Relaxed structures from a DFT study of interstitial H at the intrinsic stacking fault on (111) in Rh (Fm-3m)

They can include metastable forms and reference structures, such as a clean host or a free molecule. Learned potentials proposed many of the starting structures, and made any amorphous part.

A guest at one site (HRh132), relaxed in r2SCAN:
133
Lattice="8.0634 -4.6554 0 0 9.3109 0 0 0 24.1441" pbc="T T T"
Rh 4.032 -2.328 -0.002
Rh 6.72 -2.328 -0.002
Rh 0 0 -0.002
Rh 2.688 0 -0.002
Rh 5.376 0 -0.002
Rh 1.344 2.328 -0.002
Rh 4.032 2.328 -0.002
Rh 6.72 2.328 -0.002
Rh 0 4.655 -0.002
Rh 2.688 4.655 -0.002
Rh 5.376 4.655 -0.002
Rh 1.344 6.983 -0.002
Rh 5.376 -3.104 2.19
Rh 1.344 -0.776 2.19
Rh 4.032 -0.776 2.19
Rh 6.72 -0.776 2.19
Rh 0 1.552 2.19
Rh 2.688 1.552 2.19
Rh 5.376 1.552 2.19
Rh 1.344 3.879 2.19
Rh 4.032 3.879 2.19
Rh 6.72 3.879 2.19
Rh 0 6.207 2.19
Rh 2.688 6.207 2.19
Rh 6.72 -3.88 4.382
Rh 2.688 -1.552 4.382
Rh 5.376 -1.552 4.382
Rh 1.344 0.776 4.382
Rh 4.032 0.776 4.382
Rh 6.72 0.776 4.382
Rh 0 3.103 4.382
Rh 2.688 3.103 4.382
Rh 5.376 3.103 4.382
Rh 1.344 5.431 4.382
Rh 4.032 5.431 4.382
Rh 0 7.759 4.382
Rh 4.032 -2.328 6.578
Rh 6.719 -2.328 6.577
Rh 0 -0.001 6.577
Rh 2.688 -0.001 6.577
Rh 5.375 0 6.577
Rh 1.344 2.328 6.577
Rh 4.032 2.328 6.577
Rh 6.72 2.328 6.578
Rh 0 4.656 6.577
Rh 2.688 4.656 6.577
Rh 5.376 4.656 6.577
Rh 1.344 6.982 6.577
Rh 5.376 -3.103 8.769
Rh 8.061 -3.105 8.764
Rh 4.032 -0.777 8.769
Rh 6.717 -0.774 8.764
Rh 2.69 1.55 8.764
Rh 5.376 1.552 8.769
Rh 1.344 3.882 8.764
Rh 4.035 3.881 8.764
Rh 6.72 3.879 8.769
Rh 0 6.207 8.769
Rh 2.689 6.207 8.769
Rh 1.344 8.531 8.764
Rh 8.037 -1.537 10.939
Rh 1.344 0.745 10.939
Rh 2.715 3.119 10.939
Rh 2.691 -1.553 10.962
Rh 5.373 -1.554 10.962
Rh 4.041 0.77 10.96
Rh 6.72 0.779 10.962
Rh 5.378 3.102 10.962
Rh 8.061 3.102 10.962
Rh 1.344 5.442 10.96
Rh 4.032 5.434 10.962
Rh 6.71 5.426 10.96
H 1.344 2.328 12.07
Rh 5.373 -3.102 13.178
Rh 8.037 -3.119 13.201
Rh 4.032 -0.779 13.178
Rh 6.71 -0.771 13.18
Rh 2.715 1.536 13.201
Rh 5.378 1.553 13.178
Rh 8.061 1.553 13.178
Rh 1.344 3.91 13.201
Rh 4.041 3.885 13.18
Rh 6.72 3.876 13.178
Rh 2.691 6.208 13.178
Rh 1.344 8.524 13.18
Rh 2.689 -1.552 15.371
Rh 5.376 -1.553 15.371
Rh 8.061 -1.551 15.376
Rh 1.344 0.773 15.376
Rh 4.035 0.774 15.376
Rh 6.72 0.776 15.371
Rh 2.69 3.105 15.376
Rh 5.376 3.103 15.371
Rh 1.344 5.435 15.376
Rh 4.032 5.432 15.371
Rh 6.717 5.429 15.376
Rh 0 7.759 15.371
Rh 4.032 -2.328 17.562
Rh 6.719 -2.328 17.562
Rh 0 -0.001 17.562
Rh 2.688 -0.001 17.562
Rh 5.376 -0.001 17.563
Rh 1.344 2.328 17.563
Rh 4.032 2.327 17.562
Rh 6.72 2.328 17.562
Rh 0 4.656 17.562
Rh 2.688 4.656 17.562
Rh 5.375 4.655 17.563
Rh 1.344 6.984 17.563
Rh 5.376 -3.104 19.758
Rh 1.344 -0.776 19.758
Rh 4.032 -0.776 19.758
Rh 6.72 -0.776 19.758
Rh 0 1.552 19.757
Rh 2.688 1.552 19.757
Rh 5.376 1.552 19.758
Rh 1.344 3.879 19.757
Rh 4.032 3.879 19.758
Rh 6.72 3.879 19.758
Rh 0 6.207 19.758
Rh 2.688 6.207 19.758
Rh 6.72 -3.88 21.95
Rh 2.688 -1.552 21.95
Rh 5.376 -1.552 21.95
Rh 1.344 0.776 21.95
Rh 4.032 0.776 21.95
Rh 6.72 0.776 21.95
Rh 0 3.103 21.95
Rh 2.688 3.103 21.95
Rh 5.376 3.103 21.95
Rh 1.344 5.431 21.95
Rh 4.032 5.431 21.95
Rh 0 7.759 21.95

A guest at one site (HRh132), relaxed in r2SCAN:
133
Lattice="8.0634 -4.6554 0 0 9.3109 0 0 0 24.1441" pbc="T T T"
Rh 4.032 -2.328 -0.001
Rh 6.72 -2.328 -0.001
Rh 0 0 0
Rh 2.688 0 -0.001
Rh 5.376 0 -0.001
Rh 1.344 2.328 -0.001
Rh 4.032 2.328 -0.001
Rh 6.72 2.328 -0.001
Rh 0 4.656 -0.001
Rh 2.688 4.656 -0.001
Rh 5.376 4.655 -0.001
Rh 1.344 6.983 -0.001
Rh 5.376 -3.104 2.192
Rh 1.344 -0.776 2.191
Rh 4.032 -0.776 2.191
Rh 6.72 -0.776 2.191
Rh 0 1.552 2.191
Rh 2.688 1.552 2.192
Rh 5.376 1.552 2.191
Rh 1.344 3.88 2.191
Rh 4.032 3.88 2.191
Rh 6.72 3.88 2.191
Rh 0 6.208 2.192
Rh 2.688 6.207 2.191
Rh 6.72 -3.879 4.384
Rh 2.688 -1.552 4.384
Rh 5.376 -1.552 4.384
Rh 1.344 0.776 4.384
Rh 4.032 0.776 4.384
Rh 6.72 0.776 4.384
Rh 0 3.104 4.384
Rh 2.688 3.104 4.384
Rh 5.376 3.104 4.384
Rh 1.344 5.431 4.384
Rh 4.032 5.432 4.384
Rh 0 7.759 4.384
Rh 4.032 -2.328 6.579
Rh 6.72 -2.328 6.579
Rh 0 0 6.579
Rh 2.688 0 6.579
Rh 5.376 0 6.579
Rh 1.344 2.328 6.579
Rh 4.032 2.328 6.579
Rh 6.72 2.328 6.579
Rh 0 4.656 6.579
Rh 2.688 4.656 6.579
Rh 5.376 4.656 6.579
Rh 1.344 6.983 6.579
Rh 5.375 -3.103 8.77
Rh 1.344 -0.776 8.769
Rh 4.033 -0.776 8.769
Rh 6.719 -0.775 8.769
Rh 0 1.552 8.769
Rh 2.689 1.552 8.77
Rh 5.376 1.551 8.769
Rh 1.345 3.88 8.769
Rh 4.031 3.88 8.769
Rh 6.72 3.88 8.769
Rh 0 6.207 8.77
Rh 2.688 6.207 8.769
Rh 6.718 -3.878 10.953
Rh 2.692 -1.554 10.954
Rh 5.377 -1.551 10.96
Rh 1.346 0.777 10.953
Rh 4.032 0.775 10.96
Rh 6.719 0.777 10.96
Rh 0 3.109 10.954
Rh 2.687 3.104 10.96
Rh 5.371 3.101 10.954
Rh 1.345 5.432 10.96
Rh 4.032 5.43 10.96
Rh 0 7.757 10.953
Rh 1.371 -0.792 13.149
Rh 0 1.583 13.149
Rh 6.692 3.864 13.149
Rh 5.367 -3.098 13.171
Rh 4.034 -0.775 13.174
Rh 6.718 -0.774 13.174
Rh 5.376 1.55 13.174
Rh 2.697 1.557 13.171
Rh 1.346 3.881 13.174
Rh 4.03 3.881 13.174
Rh 0 6.197 13.171
Rh 2.688 6.205 13.174
H 0 0 14.268
Rh 6.693 -3.864 15.39
Rh 2.699 -1.558 15.371
Rh 5.376 -1.548 15.367
Rh 1.37 0.791 15.39
Rh 4.035 0.774 15.367
Rh 6.717 0.775 15.367
Rh 0 3.116 15.371
Rh 2.688 3.107 15.367
Rh 5.365 3.098 15.371
Rh 1.347 5.43 15.367
Rh 4.029 5.429 15.367
Rh 0 7.729 15.39
Rh 4.033 -2.328 17.563
Rh 6.721 -2.325 17.563
Rh 0 0 17.575
Rh 2.69 -0.002 17.563
Rh 5.376 0 17.562
Rh 1.343 2.33 17.563
Rh 4.031 2.327 17.563
Rh 6.717 2.327 17.563
Rh 0 4.657 17.563
Rh 2.688 4.656 17.562
Rh 5.374 4.654 17.563
Rh 1.347 6.983 17.563
Rh 5.375 -3.103 19.759
Rh 1.345 -0.776 19.76
Rh 4.032 -0.775 19.758
Rh 6.719 -0.776 19.758
Rh 0 1.553 19.76
Rh 2.689 1.552 19.759
Rh 5.376 1.551 19.758
Rh 1.345 3.88 19.758
Rh 4.031 3.88 19.758
Rh 6.719 3.879 19.76
Rh 0 6.207 19.759
Rh 2.688 6.207 19.758
Rh 6.72 -3.879 21.951
Rh 2.688 -1.552 21.951
Rh 5.376 -1.552 21.951
Rh 1.344 0.776 21.951
Rh 4.032 0.776 21.951
Rh 6.72 0.776 21.951
Rh 0 3.104 21.951
Rh 2.688 3.104 21.951
Rh 5.376 3.104 21.951
Rh 1.344 5.432 21.951
Rh 4.032 5.431 21.951
Rh 0 7.759 21.951

A guest at one site (HRh132), relaxed in r2SCAN:
133
Lattice="8.0634 -4.6554 0 0 9.3109 0 0 0 24.1441" pbc="T T T"
Rh 4.031 -2.328 0.001
Rh 6.72 -2.328 0.001
Rh 0 0 0.002
Rh 2.688 0 0.003
Rh 5.376 0 0.002
Rh 1.344 2.327 0.003
Rh 4.031 2.327 0.003
Rh 6.719 2.328 0.001
Rh 0 4.655 0.001
Rh 2.688 4.656 0.002
Rh 5.375 4.655 0.001
Rh 1.344 6.983 0.001
Rh 5.375 -3.104 2.193
Rh 1.344 -0.776 2.193
Rh 4.032 -0.776 2.193
Rh 6.72 -0.776 2.193
Rh 0 1.552 2.193
Rh 2.688 1.552 2.193
Rh 5.376 1.552 2.193
Rh 1.344 3.88 2.193
Rh 4.032 3.88 2.193
Rh 6.719 3.879 2.193
Rh 0 6.207 2.193
Rh 2.688 6.207 2.193
Rh 6.72 -3.879 4.385
Rh 2.688 -1.552 4.385
Rh 5.375 -1.552 4.385
Rh 1.344 0.776 4.385
Rh 4.032 0.776 4.385
Rh 6.719 0.776 4.385
Rh 0 3.104 4.385
Rh 2.688 3.104 4.385
Rh 5.376 3.104 4.385
Rh 1.344 5.431 4.385
Rh 4.032 5.431 4.385
Rh 0 7.759 4.385
Rh 6.719 -2.327 6.58
Rh 2.688 -0.001 6.579
Rh 5.376 -0.001 6.58
Rh 8.063 0 6.58
Rh 1.343 2.328 6.579
Rh 4.033 2.328 6.579
Rh 6.72 2.328 6.58
Rh 2.688 4.656 6.58
Rh 5.376 4.656 6.58
Rh 8.062 4.655 6.58
Rh 1.344 6.982 6.58
Rh 4.032 6.982 6.58
Rh 5.375 -3.104 8.771
Rh 8.062 -3.103 8.768
Rh 4.032 -0.778 8.768
Rh 6.719 -0.776 8.772
Rh 2.688 1.552 8.764
Rh 5.377 1.553 8.768
Rh 1.342 3.88 8.768
Rh 4.033 3.88 8.768
Rh 6.719 3.879 8.772
Rh 0 6.207 8.771
Rh 2.688 6.207 8.772
Rh 1.344 8.533 8.768
Rh 1.332 0.769 10.941
Rh 4.043 0.769 10.941
Rh 2.688 3.117 10.941
Rh 6.717 -3.879 10.961
Rh 2.688 -1.55 10.961
Rh 5.376 -1.554 10.961
Rh 6.722 0.777 10.961
Rh 0.001 3.103 10.961
Rh 5.374 3.103 10.961
Rh 1.342 5.433 10.961
Rh 4.034 5.433 10.961
Rh -0.001 7.756 10.961
Rh 2.688 1.552 13.065
Rh 5.375 -3.104 13.174
Rh 8.058 -3.103 13.169
Rh 4.034 -0.781 13.169
Rh 6.72 -0.776 13.174
Rh 5.381 1.552 13.169
Rh 1.341 3.884 13.169
Rh 4.035 3.884 13.169
Rh 6.719 3.879 13.174
Rh 0 6.207 13.174
Rh 2.688 6.207 13.174
Rh 1.341 8.53 13.169
H 2.688 1.552 14.799
Rh 5.382 -1.564 15.369
Rh 8.061 -1.55 15.367
Rh 1.268 0.732 15.401
Rh 4.108 0.732 15.401
Rh 6.733 0.776 15.369
Rh 5.378 3.105 15.367
Rh 8.057 3.092 15.369
Rh 2.688 3.192 15.401
Rh 1.337 5.443 15.369
Rh 4.038 5.443 15.369
Rh 6.706 5.431 15.369
Rh 2.688 7.756 15.367
Rh 4.031 -2.325 17.564
Rh 6.722 -2.329 17.564
Rh 2.688 0 17.572
Rh 5.384 -0.005 17.577
Rh 1.343 2.328 17.572
Rh 4.032 2.328 17.572
Rh 6.717 2.326 17.564
Rh 0.002 4.654 17.564
Rh 2.688 4.666 17.577
Rh 5.373 4.654 17.564
Rh 8.054 4.65 17.577
Rh 1.344 6.986 17.564
Rh 5.375 -3.104 19.761
Rh 8.062 -3.103 19.763
Rh 4.032 -0.777 19.763
Rh 6.721 -0.777 19.762
Rh 2.688 1.552 19.763
Rh 5.377 1.552 19.763
Rh 1.343 3.88 19.763
Rh 4.032 3.88 19.763
Rh 6.718 3.879 19.762
Rh 0 6.207 19.761
Rh 2.688 6.209 19.762
Rh 1.343 8.534 19.763
Rh 6.719 -3.88 21.954
Rh 2.688 -1.55 21.955
Rh 5.376 -1.552 21.954
Rh 1.344 0.776 21.955
Rh 4.032 0.776 21.955
Rh 6.72 0.776 21.954
Rh 0.001 3.103 21.955
Rh 2.688 3.104 21.955
Rh 5.374 3.103 21.955
Rh 1.344 5.432 21.954
Rh 4.032 5.432 21.954
Rh 0 7.759 21.954

A guest at one site (HRh132), relaxed in r2SCAN:
133
Lattice="8.0634 -4.6554 0 0 9.3109 0 0 0 24.1441" pbc="T T T"
Rh 4.032 -2.327 0
Rh 6.72 -2.328 0
Rh 0 0 0
Rh 2.688 0 0
Rh 5.376 0 0
Rh 1.344 2.328 0
Rh 4.032 2.328 0
Rh 6.719 2.328 0
Rh 0 4.656 0
Rh 2.688 4.656 0
Rh 5.375 4.656 0
Rh 1.344 6.984 0
Rh 5.376 -3.103 2.193
Rh 1.344 -0.776 2.192
Rh 4.032 -0.776 2.192
Rh 6.72 -0.776 2.192
Rh 0 1.552 2.192
Rh 2.688 1.552 2.193
Rh 5.376 1.552 2.192
Rh 1.344 3.88 2.192
Rh 4.032 3.88 2.192
Rh 6.719 3.88 2.192
Rh 0 6.207 2.193
Rh 2.688 6.208 2.192
Rh 6.72 -3.879 4.385
Rh 2.688 -1.552 4.385
Rh 5.376 -1.552 4.385
Rh 1.344 0.776 4.385
Rh 4.032 0.776 4.385
Rh 6.72 0.776 4.385
Rh 0 3.104 4.385
Rh 2.688 3.104 4.385
Rh 5.376 3.104 4.385
Rh 1.344 5.432 4.385
Rh 4.032 5.432 4.385
Rh 0 7.759 4.385
Rh 4.032 -2.327 6.581
Rh 6.72 -2.328 6.581
Rh 0 0 6.581
Rh 2.688 0 6.581
Rh 5.376 0 6.581
Rh 1.344 2.328 6.581
Rh 4.032 2.328 6.581
Rh 6.72 2.328 6.581
Rh 0 4.656 6.581
Rh 2.688 4.656 6.581
Rh 5.376 4.656 6.581
Rh 1.344 6.983 6.581
Rh 5.376 -3.103 8.772
Rh 1.344 -0.776 8.771
Rh 4.032 -0.776 8.771
Rh 6.719 -0.775 8.772
Rh 0 1.552 8.771
Rh 2.688 1.552 8.77
Rh 5.376 1.552 8.771
Rh 1.344 3.88 8.771
Rh 4.032 3.88 8.771
Rh 6.72 3.88 8.772
Rh 0 6.207 8.772
Rh 2.688 6.207 8.772
Rh 6.719 -3.879 10.96
Rh 2.688 -1.552 10.959
Rh 5.376 -1.552 10.96
Rh 1.343 0.776 10.958
Rh 4.032 0.776 10.958
Rh 6.72 0.776 10.96
Rh 0 3.104 10.959
Rh 2.688 3.104 10.958
Rh 5.376 3.104 10.959
Rh 1.344 5.432 10.96
Rh 4.032 5.432 10.96
Rh 0 7.759 10.96
Rh 5.376 -3.103 13.17
Rh 8.061 -3.102 13.167
Rh 4.031 -0.779 13.167
Rh 6.718 -0.775 13.169
Rh 2.688 1.552 13.155
Rh 5.378 1.554 13.167
Rh 1.341 3.881 13.167
Rh 4.035 3.881 13.167
Rh 6.721 3.881 13.169
Rh 0 6.207 13.17
Rh 2.688 6.206 13.169
Rh 1.344 8.532 13.167
Rh 1.317 0.761 15.34
Rh 4.058 0.761 15.34
Rh 2.688 3.135 15.34
Rh 6.717 -3.877 15.363
Rh 5.375 -1.555 15.363
Rh 8.052 -1.545 15.357
Rh 6.722 0.778 15.363
Rh 5.387 3.11 15.357
Rh 1.341 5.432 15.363
Rh 4.035 5.432 15.363
Rh 2.688 7.747 15.357
Rh 0.001 7.756 15.363
H 2.688 1.552 16.468
Rh 4.035 -2.329 17.557
Rh 6.717 -2.329 17.557
Rh 2.688 -0.031 17.578
Rh 5.386 -0.006 17.562
Rh 1.317 2.344 17.578
Rh 4.059 2.344 17.578
Rh 6.722 2.326 17.557
Rh 8.053 4.65 17.562
Rh 0.001 4.659 17.557
Rh 2.688 4.668 17.562
Rh 5.375 4.659 17.557
Rh 1.341 6.982 17.557
Rh 5.376 -3.103 19.757
Rh 8.062 -3.105 19.759
Rh 4.034 -0.776 19.759
Rh 6.72 -0.776 19.758
Rh 2.688 1.552 19.77
Rh 5.377 1.55 19.759
Rh 1.345 3.882 19.759
Rh 4.031 3.882 19.759
Rh 6.719 3.879 19.758
Rh 0 6.207 19.757
Rh 2.688 6.208 19.758
Rh 1.342 8.535 19.759
Rh 6.719 -3.879 21.951
Rh 2.688 -1.553 21.952
Rh 5.376 -1.552 21.951
Rh 1.343 0.775 21.953
Rh 4.033 0.775 21.953
Rh 6.72 0.776 21.951
Rh -0.001 3.104 21.952
Rh 2.688 3.105 21.953
Rh 5.377 3.104 21.952
Rh 1.344 5.432 21.951
Rh 4.032 5.432 21.951
Rh 0 7.759 21.951

A guest at one site (HRh132), relaxed in r2SCAN:
133
Lattice="8.0634 -4.6554 0 0 9.3109 0 0 0 24.1441" pbc="T T T"
Rh 5.378 0.002 0
Rh 8.061 0.001 0
Rh 6.72 2.325 0
Rh 2.691 4.657 0
Rh 5.373 4.658 0
Rh 4.031 6.98 0
H 1.344 0.776 1.099
Rh 8.037 -3.088 2.219
Rh 4.042 -0.782 2.201
Rh 6.72 -0.773 2.196
Rh 5.378 1.55 2.196
Rh 2.715 1.567 2.219
Rh 8.061 1.551 2.196
Rh 1.344 3.891 2.201
Rh 4.031 3.883 2.196
Rh 6.709 3.874 2.201
Rh 2.691 6.206 2.196
Rh 5.373 6.205 2.196
Rh 1.344 8.504 2.219
Rh 2.69 -1.552 4.396
Rh 5.377 -1.552 4.394
Rh 1.344 0.776 4.407
Rh 4.034 0.774 4.396
Rh 6.72 0.776 4.394
Rh 0.001 3.106 4.396
Rh 2.687 3.106 4.396
Rh 5.375 3.103 4.394
Rh 8.061 3.103 4.396
Rh 1.344 5.433 4.394
Rh 4.032 5.431 4.394
Rh 6.718 5.43 4.396
Rh 4.032 -2.328 6.591
Rh 6.719 -2.327 6.591
Rh 2.689 -0.001 6.593
Rh 5.376 0 6.591
Rh 1.344 2.329 6.593
Rh 4.032 2.328 6.591
Rh 6.72 2.327 6.591
Rh 0 4.656 6.591
Rh 2.689 4.656 6.591
Rh 5.375 4.656 6.591
Rh 8.062 4.655 6.593
Rh 1.344 6.983 6.591
Rh 5.376 -3.104 8.782
Rh 1.344 -0.776 8.782
Rh 4.032 -0.776 8.781
Rh 6.72 -0.776 8.782
Rh 0 1.552 8.782
Rh 2.688 1.552 8.782
Rh 5.376 1.552 8.782
Rh 1.344 3.88 8.781
Rh 4.032 3.88 8.782
Rh 6.72 3.88 8.781
Rh 0 6.207 8.782
Rh 2.688 6.207 8.782
Rh 6.72 -3.88 10.97
Rh 2.688 -1.552 10.97
Rh 5.376 -1.552 10.97
Rh 1.344 0.776 10.97
Rh 4.032 0.776 10.97
Rh 6.72 0.776 10.97
Rh 0 3.104 10.97
Rh 2.688 3.104 10.97
Rh 5.376 3.103 10.97
Rh 1.344 5.432 10.97
Rh 4.032 5.431 10.97
Rh 0 7.759 10.97
Rh 5.376 -3.104 13.178
Rh 1.344 -0.776 13.178
Rh 4.032 -0.776 13.178
Rh 6.72 -0.776 13.178
Rh 0 1.552 13.178
Rh 2.688 1.552 13.178
Rh 5.376 1.552 13.178
Rh 1.344 3.879 13.178
Rh 4.032 3.88 13.178
Rh 6.72 3.88 13.178
Rh 0 6.207 13.178
Rh 2.688 6.207 13.178
Rh 6.72 -3.879 15.366
Rh 2.688 -1.552 15.366
Rh 5.376 -1.552 15.365
Rh 1.344 0.776 15.366
Rh 4.032 0.776 15.366
Rh 6.72 0.776 15.366
Rh 0 3.104 15.366
Rh 2.688 3.104 15.366
Rh 5.376 3.104 15.365
Rh 1.344 5.431 15.365
Rh 4.032 5.431 15.366
Rh 0 7.759 15.366
Rh 4.031 -2.328 17.556
Rh 6.72 -2.328 17.556
Rh 0 0 17.556
Rh 2.688 0 17.556
Rh 5.376 0 17.556
Rh 1.344 2.328 17.556
Rh 4.032 2.328 17.556
Rh 6.72 2.328 17.556
Rh 0 4.655 17.556
Rh 2.688 4.655 17.556
Rh 5.376 4.656 17.556
Rh 1.344 6.983 17.556
Rh 5.375 -3.104 19.752
Rh 8.062 -3.103 19.751
Rh 4.033 -0.776 19.752
Rh 6.72 -0.775 19.752
Rh 2.689 1.553 19.751
Rh 5.376 1.552 19.752
Rh 1.344 3.88 19.752
Rh 4.032 3.88 19.752
Rh 6.719 3.879 19.752
Rh 0 6.207 19.752
Rh 2.688 6.207 19.752
Rh 1.344 8.534 19.751
Rh 6.718 -3.878 21.944
Rh 5.375 -1.551 21.946
Rh 8.061 -1.551 21.944
Rh 1.344 0.776 21.933
Rh 4.033 0.778 21.944
Rh 6.72 0.776 21.946
Rh 2.69 3.104 21.944
Rh 5.377 3.104 21.946
Rh 1.344 5.43 21.946
Rh 4.032 5.431 21.946
Rh 0.001 7.757 21.944
Rh 2.687 7.757 21.944
Rh 6.709 -2.322 24.139
Rh 2.715 -0.015 24.122
Rh 4.042 2.334 24.139
Rh 1.344 2.359 24.122
Rh 8.037 4.64 24.122
Rh 1.344 6.971 24.139

A guest at one site (HRh132), relaxed in r2SCAN:
133
Lattice="8.0634 -4.6554 0 0 9.3109 0 0 0 24.1441" pbc="T T T"
Rh 6.706 -2.328 -0.001
Rh 5.38 -0.002 0
Rh 8.057 0.012 -0.001
Rh 6.733 2.327 -0.001
Rh 2.688 4.66 0
Rh 5.382 4.667 -0.001
Rh 8.059 4.653 0
Rh 1.337 6.971 -0.001
Rh 4.039 6.971 -0.001
H 2.688 1.552 0.554
Rh 5.376 -3.104 2.199
Rh 8.057 -3.106 2.202
Rh 4.037 -0.781 2.202
Rh 6.72 -0.776 2.198
Rh 5.382 1.549 2.202
Rh 1.343 3.886 2.202
Rh 4.033 3.886 2.202
Rh 6.719 3.879 2.198
Rh 0 6.207 2.199
Rh 2.688 6.208 2.198
Rh 1.338 8.53 2.202
Rh 2.688 1.552 2.294
Rh 2.688 -1.553 4.394
Rh 5.377 -1.553 4.394
Rh 1.336 0.771 4.409
Rh 4.04 0.771 4.409
Rh 6.721 0.776 4.394
Rh -0.001 3.104 4.394
Rh 2.688 3.113 4.409
Rh 5.376 3.104 4.394
Rh 8.062 3.102 4.394
Rh 1.343 5.433 4.394
Rh 4.032 5.433 4.394
Rh 6.718 5.431 4.394
Rh 4.032 -2.328 6.591
Rh 6.719 -2.328 6.591
Rh 2.688 -0.001 6.596
Rh 5.377 -0.001 6.593
Rh 1.343 2.328 6.596
Rh 4.033 2.328 6.596
Rh 6.72 2.328 6.591
Rh 0 4.656 6.591
Rh 2.688 4.657 6.593
Rh 5.376 4.656 6.591
Rh 8.062 4.655 6.593
Rh 1.344 6.983 6.591
Rh 5.376 -3.104 8.782
Rh 1.343 -0.776 8.783
Rh 4.032 -0.776 8.783
Rh 6.72 -0.776 8.783
Rh 0 1.551 8.783
Rh 2.688 1.552 8.784
Rh 5.376 1.551 8.783
Rh 1.344 3.88 8.783
Rh 4.032 3.88 8.783
Rh 6.719 3.879 8.783
Rh 0 6.207 8.782
Rh 2.688 6.208 8.783
Rh 6.719 -3.88 10.97
Rh 2.688 -1.551 10.97
Rh 5.376 -1.552 10.97
Rh 1.343 0.776 10.97
Rh 4.032 0.776 10.97
Rh 6.72 0.776 10.97
Rh 0.001 3.103 10.97
Rh 2.688 3.104 10.97
Rh 5.375 3.103 10.97
Rh 1.344 5.432 10.97
Rh 4.032 5.432 10.97
Rh 0 7.759 10.97
Rh 5.376 -3.104 13.177
Rh 1.344 -0.776 13.177
Rh 4.032 -0.776 13.177
Rh 6.719 -0.776 13.177
Rh 0 1.552 13.177
Rh 2.688 1.552 13.177
Rh 5.376 1.552 13.177
Rh 1.344 3.88 13.177
Rh 4.032 3.88 13.177
Rh 6.72 3.88 13.177
Rh 0 6.207 13.177
Rh 2.688 6.207 13.177
Rh 6.72 -3.879 15.364
Rh 2.688 -1.552 15.364
Rh 5.375 -1.552 15.364
Rh 1.344 0.776 15.364
Rh 4.031 0.776 15.364
Rh 6.719 0.776 15.364
Rh -0.001 3.104 15.364
Rh 2.688 3.103 15.364
Rh 5.376 3.104 15.364
Rh 1.344 5.431 15.364
Rh 4.032 5.431 15.364
Rh 0 7.759 15.364
Rh 4.032 -2.328 17.555
Rh 6.719 -2.328 17.555
Rh 0.001 0.001 17.554
Rh 2.688 0 17.553
Rh 5.374 0.001 17.554
Rh 1.344 2.328 17.553
Rh 4.032 2.328 17.553
Rh 6.72 2.328 17.555
Rh 0 4.656 17.555
Rh 2.688 4.654 17.554
Rh 5.376 4.656 17.555
Rh 1.344 6.983 17.555
Rh 8.062 -3.103 19.749
Rh 4.032 -0.777 19.749
Rh 6.718 -0.775 19.749
Rh 2.688 1.552 19.749
Rh 5.377 1.552 19.749
Rh 1.343 3.88 19.749
Rh 4.032 3.88 19.749
Rh 6.721 3.881 19.749
Rh 2.688 6.205 19.749
Rh 1.343 8.534 19.749
Rh 5.376 -3.104 19.751
Rh 0 6.207 19.751
Rh 6.722 -3.878 21.944
Rh 5.373 -1.551 21.944
Rh 8.055 -1.547 21.933
Rh 1.343 0.776 21.937
Rh 4.032 0.776 21.937
Rh 6.717 0.777 21.944
Rh 2.688 3.104 21.937
Rh 5.384 3.109 21.933
Rh 1.344 5.429 21.944
Rh 4.032 5.429 21.944
Rh 2.688 7.749 21.933
Rh 0.002 7.76 21.944
Rh 2.688 -0.089 24.112
Rh 1.266 2.372 24.112
Rh 4.109 2.372 24.112
